Relaxed structures from a DFT study of the MnP-type NiSi(010) / C11b WSi2(110) junction

They can include metastable forms and reference structures, such as a clean host or a free molecule. Learned potentials proposed many of the starting structures, and made any amorphous part.

The stack (72 Ni, 152 Si and 40 W atoms), relaxed in r2SCAN under constraints:
264
Lattice="11.7824 0 0 1.2553 12.0588 0 0 0 35" pbc="T T F"
Si 10.072 0.249 6.5
Ni 6.308 0.54 6.5
Si 1.488 0.641 6.5
Ni 3.725 1.168 6.5
Si 5.611 2.66 6.5
Ni 1.846 2.952 6.5
Si 8.808 3.052 6.5
Ni 11.045 3.579 6.5
Si 1.149 5.072 6.5
Ni 9.167 5.364 6.5
Si 4.346 5.464 6.5
Ni 6.583 5.991 6.5
Si 8.469 7.484 6.5
Ni 4.705 7.776 6.5
Si 11.667 7.876 6.5
Ni 2.121 8.403 6.5
Si 4.007 9.896 6.5
Ni 12.025 10.187 6.5
Si 7.205 10.288 6.5
Ni 9.442 10.815 6.5
Ni 0.001 0.012 8.177
Si 8.019 0.304 8.177
Ni 9.905 1.796 8.177
Si 0.36 2.324 8.177
Ni 7.321 2.424 8.177
Si 3.557 2.716 8.177
Ni 5.443 4.208 8.177
Si 7.68 4.735 8.177
Ni 2.859 4.835 8.177
Si 10.878 5.127 8.177
Ni 0.981 6.62 8.177
Si 3.218 7.147 8.177
Ni 10.18 7.247 8.177
Si 6.416 7.539 8.177
Ni 8.302 9.032 8.177
Si 10.539 9.559 8.177
Ni 5.718 9.659 8.177
Si 1.954 9.951 8.177
Ni 3.84 11.444 8.177
Si 6.077 11.971 8.177
Si 10.072 0.249 9.853
Ni 6.308 0.54 9.853
Si 1.488 0.641 9.853
Ni 3.725 1.168 9.853
Si 5.611 2.66 9.853
Ni 1.846 2.952 9.853
Si 8.808 3.052 9.853
Ni 11.045 3.579 9.853
Si 1.149 5.072 9.853
Ni 9.167 5.364 9.853
Si 4.346 5.464 9.853
Ni 6.583 5.991 9.853
Si 8.469 7.484 9.853
Ni 4.705 7.776 9.853
Si 11.667 7.876 9.853
Ni 2.121 8.403 9.853
Si 4.007 9.896 9.853
Ni 12.025 10.187 9.853
Si 7.205 10.288 9.853
Ni 9.442 10.815 9.853
Ni 0.008 0.011 11.512
Si 8.042 0.32 11.503
Ni 9.915 1.795 11.53
Si 0.381 2.33 11.53
Ni 7.324 2.429 11.493
Si 3.552 2.732 11.519
Ni 5.432 4.226 11.515
Si 7.665 4.738 11.51
Ni 2.849 4.852 11.537
Si 10.902 5.137 11.516
Ni 0.97 6.615 11.548
Si 3.221 7.149 11.543
Ni 10.177 7.255 11.528
Si 6.379 7.527 11.544
Ni 8.287 9.033 11.531
Si 10.539 9.553 11.542
Ni 5.705 9.655 11.513
Si 1.959 9.928 11.542
Ni 3.83 11.424 11.549
Si 6.076 11.966 11.52
Ni 6.349 0.546 13.13
Si 5.605 2.627 13.133
Ni 9.186 5.375 13.133
Si 10.095 0.236 13.223
Si 1.489 0.672 13.185
Ni 3.741 1.19 13.19
Ni 1.886 2.974 13.225
Si 8.798 3.066 13.178
Ni 11.051 3.577 13.183
Si 4.324 5.44 13.247
Ni 6.571 5.979 13.222
Si 8.42 7.443 13.164
Ni 2.12 8.361 13.235
Si 4.001 9.833 13.232
Ni 12.056 10.161 13.201
Si 7.189 10.311 13.204
Ni 9.418 10.853 13.184
Si 1.162 5.085 13.263
Ni 4.683 7.723 13.279
Si 11.659 7.846 13.258
Si 10.394 9.506 14.661
Ni 3.864 11.482 14.716
Si 0.344 2.292 14.784
Ni 7.321 2.452 14.83
Ni 5.467 4.148 14.752
Si 7.687 4.762 14.826
Ni 8.202 8.949 14.787
Ni 1.262 12.041 14.814
Si 6.045 11.952 14.785
Si 8.098 0.325 14.903
Ni 9.892 1.835 14.895
Ni 2.884 4.79 14.911
Si 10.776 5.042 14.867
Ni 0.946 6.616 14.948
Ni 10.133 7.217 14.949
Si 6.337 7.513 14.949
Ni 5.745 9.691 14.86
Si 2.003 9.914 14.942
Si 3.7 2.64 14.994
Si 3.176 7.183 15.023
Si 6.139 0.965 16.331
Si 8.719 3.083 16.498
Si 4.683 5.301 16.451
Ni 9.203 5.361 16.513
Si 10.201 0.349 16.617
Si 1.788 3.247 16.622
Ni 11.028 3.425 16.641
Si 8.368 7.477 16.582
Si 4.633 8.675 16.632
Si 11.684 7.863 16.674
Ni 0.539 1.232 16.845
Si 12.209 5.353 16.793
Ni 2.212 8.369 16.765
Si 7.675 9.999 16.81
Si 10.723 10.073 16.846
Si 3.252 11.519 16.819
Ni 3.208 1.431 16.95
Ni 5.178 2.883 16.963
Ni 6.925 4.511 17.04
Ni 5.482 11.027 16.988
Ni 6.193 6.866 17.139
Ni 1.219 10.626 17.084
Ni 9.163 11.801 17.15
Ni 2.568 5.867 17.156
Si 9.707 6.233 18.714
Si 10.743 1.762 18.804
Si 3.228 0.208 18.932
W 5.705 0.721 18.87
Si 8.222 1.287 18.86
Si 3.959 2.723 18.868
Si 6.472 3.162 18.881
W 8.996 3.707 18.888
Si 11.476 4.207 18.919
W 4.733 5.201 18.918
Si 7.236 5.735 18.923
W 12.238 6.73 18.907
Si 2.954 7.271 18.895
Si 5.411 7.845 18.948
Si 10.44 8.682 18.887
Si 1.2 9.23 18.905
W 3.665 9.777 18.871
Si 6.217 10.207 18.934
W 1.456 2.251 19.023
Si 2.265 4.608 18.967
W 7.935 8.283 18.973
Si 8.741 10.671 19.019
W 11.2 11.317 18.982
Si 1.898 11.875 18.962
Si 6.952 0.957 21.123
Si 7.728 3.473 21.145
Si 5.959 5.489 21.144
W 8.471 5.981 21.149
Si 10.982 6.482 21.134
Si 4.471 0.458 21.159
W 9.457 1.472 21.174
Si 11.968 1.974 21.186
Si 2.708 2.466 21.194
W 5.216 2.965 21.152
Si 10.214 3.983 21.161
W 0.956 4.489 21.183
Si 3.475 4.986 21.167
Si 1.697 6.989 21.168
W 4.196 7.505 21.164
Si 6.71 7.982 21.187
Si 9.214 8.48 21.175
W 11.728 8.999 21.161
Si 2.451 9.516 21.157
Si 4.93 10.018 21.166
W 7.449 10.507 21.18
Si 9.975 11.015 21.201
Si 12.462 11.523 21.194
W 3.208 12.008 21.172
Si 3.192 0.213 23.446
W 5.71 0.713 23.439
Si 8.223 1.22 23.431
Si 10.705 1.72 23.447
W 1.447 2.22 23.444
Si 3.97 2.724 23.446
Si 6.451 3.224 23.434
W 8.966 3.731 23.436
Si 11.485 4.231 23.446
Si 2.189 4.733 23.445
W 4.707 5.236 23.436
Si 7.228 5.733 23.43
Si 9.709 6.237 23.441
W 12.223 6.744 23.437
Si 5.444 7.745 23.447
W 7.965 8.249 23.438
Si 10.485 8.749 23.446
Si 1.183 9.252 23.44
W 3.701 9.755 23.439
W 11.225 11.261 23.449
Si 2.959 7.246 23.45
Si 6.216 10.261 23.452
Si 8.703 10.764 23.453
Si 1.961 11.768 23.451
Si 4.465 0.463 25.711
Si 6.949 0.964 25.711
W 9.468 1.467 25.711
Si 0.204 1.97 25.711
Si 2.688 2.472 25.711
W 5.206 2.974 25.711
Si 7.725 3.477 25.711
Si 10.208 3.979 25.711
W 0.945 4.482 25.711
Si 3.463 4.985 25.711
Si 5.947 5.486 25.711
W 8.466 5.989 25.711
Si 10.984 6.492 25.711
Si 1.685 6.994 25.711
W 4.204 7.497 25.711
Si 6.723 7.999 25.711
Si 9.206 8.501 25.711
W 11.725 9.004 25.711
Si 2.461 9.507 25.711
Si 4.945 10.009 25.711
W 7.464 10.511 25.711
Si 9.982 11.014 25.711
Si 12.466 11.516 25.711
W 3.202 12.019 25.711
Si 3.189 0.211 27.984
W 5.707 0.713 27.984
Si 8.226 1.216 27.984
Si 10.71 1.718 27.984
W 1.446 2.221 27.984
Si 3.964 2.724 27.984
Si 6.448 3.225 27.984
W 8.967 3.728 27.984
Si 11.485 4.231 27.984
Si 2.187 4.733 27.984
W 4.705 5.236 27.984
Si 7.224 5.738 27.984
Si 9.707 6.24 27.984
W 12.226 6.743 27.984
Si 2.962 7.246 27.984
Si 5.446 7.747 27.984
W 7.965 8.25 27.984
Si 10.483 8.753 27.984
Si 1.184 9.255 27.984
W 3.703 9.758 27.984
Si 6.222 10.26 27.984
Si 8.705 10.762 27.984
W 11.224 11.265 27.984
Si 1.96 11.768 27.984

One of the parted halves (70 Ni and 70 Si atoms), relaxed in r2SCAN with the first 60 atoms held:
140
Lattice="11.7824 0 0 1.2553 12.0588 0 0 0 35" pbc="T T F"
Si 10.072 0.249 6.5
Ni 6.308 0.54 6.5
Si 1.488 0.641 6.5
Ni 3.725 1.168 6.5
Si 5.611 2.66 6.5
Ni 1.846 2.952 6.5
Si 8.808 3.052 6.5
Ni 11.045 3.579 6.5
Si 1.149 5.072 6.5
Ni 9.167 5.364 6.5
Si 4.346 5.464 6.5
Ni 6.583 5.991 6.5
Si 8.469 7.484 6.5
Ni 4.705 7.776 6.5
Si 11.667 7.876 6.5
Ni 2.121 8.403 6.5
Si 4.007 9.896 6.5
Ni 12.025 10.187 6.5
Si 7.205 10.288 6.5
Ni 9.442 10.815 6.5
Ni 0.001 0.012 8.177
Si 8.019 0.304 8.177
Ni 9.905 1.796 8.177
Si 0.36 2.324 8.177
Ni 7.321 2.424 8.177
Si 3.557 2.716 8.177
Ni 5.443 4.208 8.177
Si 7.68 4.735 8.177
Ni 2.859 4.835 8.177
Si 10.878 5.127 8.177
Ni 0.981 6.62 8.177
Si 3.218 7.147 8.177
Ni 10.18 7.247 8.177
Si 6.416 7.539 8.177
Ni 8.302 9.032 8.177
Si 10.539 9.559 8.177
Ni 5.718 9.659 8.177
Si 1.954 9.951 8.177
Ni 3.84 11.444 8.177
Si 6.077 11.971 8.177
Si 10.072 0.249 9.853
Ni 6.308 0.54 9.853
Si 1.488 0.641 9.853
Ni 3.725 1.168 9.853
Si 5.611 2.66 9.853
Ni 1.846 2.952 9.853
Si 8.808 3.052 9.853
Ni 11.045 3.579 9.853
Si 1.149 5.072 9.853
Ni 9.167 5.364 9.853
Si 4.346 5.464 9.853
Ni 6.583 5.991 9.853
Si 8.469 7.484 9.853
Ni 4.705 7.776 9.853
Si 11.667 7.876 9.853
Ni 2.121 8.403 9.853
Si 4.007 9.896 9.853
Ni 12.025 10.187 9.853
Si 7.205 10.288 9.853
Ni 9.442 10.815 9.853
Ni 11.776 0.017 11.525
Si 8.025 0.313 11.515
Ni 9.896 1.797 11.53
Si 0.357 2.313 11.515
Ni 7.315 2.429 11.526
Si 3.564 2.725 11.514
Ni 5.434 4.209 11.53
Si 7.678 4.724 11.516
Ni 2.852 4.84 11.525
Si 10.884 5.137 11.514
Ni 0.972 6.621 11.53
Si 3.216 7.137 11.515
Ni 10.173 7.253 11.525
Si 6.422 7.549 11.514
Ni 8.293 9.033 11.53
Si 10.537 9.549 11.516
Ni 5.711 9.664 11.525
Si 1.96 9.96 11.514
Ni 3.831 11.445 11.53
Si 6.075 11.96 11.516
Si 10.068 0.239 13.206
Ni 6.312 0.54 13.168
Si 1.483 0.648 13.212
Ni 3.723 1.167 13.167
Si 5.606 2.65 13.206
Ni 1.85 2.951 13.165
Si 8.804 3.059 13.211
Ni 11.044 3.579 13.167
Si 1.144 5.062 13.205
Ni 9.171 5.363 13.167
Si 4.343 5.472 13.21
Ni 6.582 5.991 13.167
Si 8.465 7.474 13.205
Ni 4.709 7.775 13.166
Si 11.662 7.884 13.211
Ni 2.119 8.403 13.167
Si 4.001 9.886 13.206
Ni 12.029 10.187 13.168
Si 7.201 10.295 13.211
Ni 9.44 10.814 13.168
Ni 0.009 0.031 14.882
Si 8.01 0.316 14.866
Ni 9.906 1.787 14.854
Si 0.346 2.333 14.866
Ni 7.33 2.441 14.88
Si 3.546 2.728 14.864
Ni 5.443 4.199 14.852
Si 7.665 4.744 14.865
Ni 2.867 4.853 14.877
Si 10.868 5.14 14.865
Ni 0.982 6.611 14.85
Si 3.203 7.155 14.864
Ni 10.187 7.264 14.88
Si 6.405 7.551 14.865
Ni 8.302 9.021 14.853
Si 10.523 9.567 14.866
Ni 5.725 9.676 14.878
Si 1.944 9.964 14.866
Ni 3.84 11.435 14.854
Si 6.061 11.979 14.866
Ni 6.325 0.533 16.378
Ni 3.757 1.167 16.415
Ni 1.864 2.947 16.38
Ni 11.079 3.58 16.416
Ni 9.184 5.356 16.378
Ni 6.613 5.989 16.415
Ni 4.721 7.767 16.378
Ni 2.154 8.4 16.414
Ni 12.042 10.179 16.379
Ni 9.473 10.813 16.416
Si 9.986 0.203 16.497
Si 1.534 0.716 16.488
Si 5.524 2.615 16.494
Si 8.857 3.125 16.487
Si 1.064 5.03 16.496
Si 4.39 5.537 16.487
Si 8.381 7.437 16.495
Si 11.714 7.947 16.487
Si 3.922 9.85 16.494
Si 7.251 10.36 16.486

One of the parted halves (80 Si and 40 W atoms), relaxed in r2SCAN with the first 48 atoms held:
120
Lattice="11.7824 0 0 1.2553 12.0588 0 0 0 35" pbc="T T F"
Si 3.243 0.447 25.529
W 5.761 0.95 25.529
Si 8.28 1.453 25.529
Si 10.764 1.955 25.529
W 1.5 2.457 25.529
Si 4.019 2.96 25.529
Si 6.502 3.462 25.529
W 9.021 3.965 25.529
Si 11.539 4.468 25.529
Si 2.241 4.969 25.529
W 4.759 5.472 25.529
Si 7.278 5.975 25.529
Si 9.762 6.477 25.529
W 12.28 6.98 25.529
Si 3.016 7.482 25.529
Si 5.5 7.984 25.529
W 8.019 8.487 25.529
Si 10.537 8.99 25.529
Si 1.239 9.491 25.529
W 3.757 9.994 25.529
Si 6.276 10.497 25.529
Si 8.76 10.999 25.529
W 11.278 11.502 25.529
Si 2.014 12.004 25.529
W 2.001 0.196 27.802
Si 4.52 0.699 27.802
Si 7.003 1.201 27.802
W 9.522 1.704 27.802
Si 0.258 2.207 27.802
Si 2.742 2.708 27.802
W 5.26 3.211 27.802
Si 7.779 3.714 27.802
Si 10.263 4.216 27.802
W 0.999 4.719 27.802
Si 3.518 5.221 27.802
Si 6.001 5.723 27.802
W 8.52 6.226 27.802
Si 11.038 6.729 27.802
Si 1.74 7.23 27.802
W 4.258 7.733 27.802
Si 6.777 8.236 27.802
Si 9.261 8.738 27.802
W 11.779 9.241 27.802
Si 2.515 9.743 27.802
Si 4.999 10.245 27.802
W 7.518 10.748 27.802
Si 10.036 11.251 27.802
Si 12.52 11.753 27.802
Si 4.563 0.698 18.672
Si 6.958 1.202 18.672
Si 0.302 2.206 18.672
Si 2.696 2.709 18.672
Si 7.823 3.713 18.672
Si 10.217 4.217 18.672
Si 3.561 5.221 18.672
Si 5.956 5.724 18.672
Si 11.082 6.728 18.672
Si 1.694 7.232 18.672
Si 6.821 8.235 18.672
Si 9.215 8.739 18.672
Si 2.559 9.742 18.672
Si 4.954 10.246 18.672
Si 10.08 11.25 18.672
Si 12.474 11.754 18.672
W 2 0.196 18.824
W 9.521 1.704 18.824
W 5.259 3.211 18.824
W 0.998 4.719 18.824
W 8.519 6.226 18.824
W 4.257 7.734 18.824
W 11.778 9.241 18.824
W 7.517 10.748 18.824
Si 3.243 0.449 20.964
W 5.76 0.95 21.017
Si 8.278 1.452 20.965
Si 10.764 1.956 20.964
W 1.499 2.458 21.018
Si 4.016 2.96 20.964
Si 6.503 3.463 20.964
W 9.02 3.965 21.018
Si 11.537 4.467 20.964
Si 2.241 4.971 20.964
W 4.758 5.473 21.017
Si 7.276 5.974 20.965
Si 9.762 6.478 20.964
W 12.279 6.98 21.018
Si 3.014 7.482 20.965
Si 5.501 7.985 20.964
W 8.018 8.487 21.017
Si 10.535 8.989 20.964
Si 1.239 9.493 20.964
W 3.756 9.994 21.018
Si 6.273 10.496 20.964
Si 8.76 11 20.964
W 11.277 11.502 21.017
Si 2.012 12.004 20.965
W 2 0.197 23.27
Si 4.511 0.698 23.254
Si 7.01 1.202 23.254
W 9.521 1.704 23.27
Si 0.25 2.206 23.254
Si 2.749 2.709 23.254
W 5.26 3.211 23.27
Si 7.771 3.713 23.254
Si 10.27 4.217 23.254
W 0.998 4.719 23.27
Si 3.509 5.22 23.254
Si 6.008 5.724 23.254
W 8.519 6.226 23.27
Si 11.03 6.728 23.254
Si 1.747 7.232 23.254
W 4.258 7.733 23.27
Si 6.769 8.235 23.254
Si 9.268 8.739 23.254
W 11.779 9.241 23.27
Si 2.507 9.743 23.254
Si 5.006 10.246 23.254
W 7.517 10.748 23.27
Si 10.028 11.25 23.254
Si 12.527 11.754 23.254
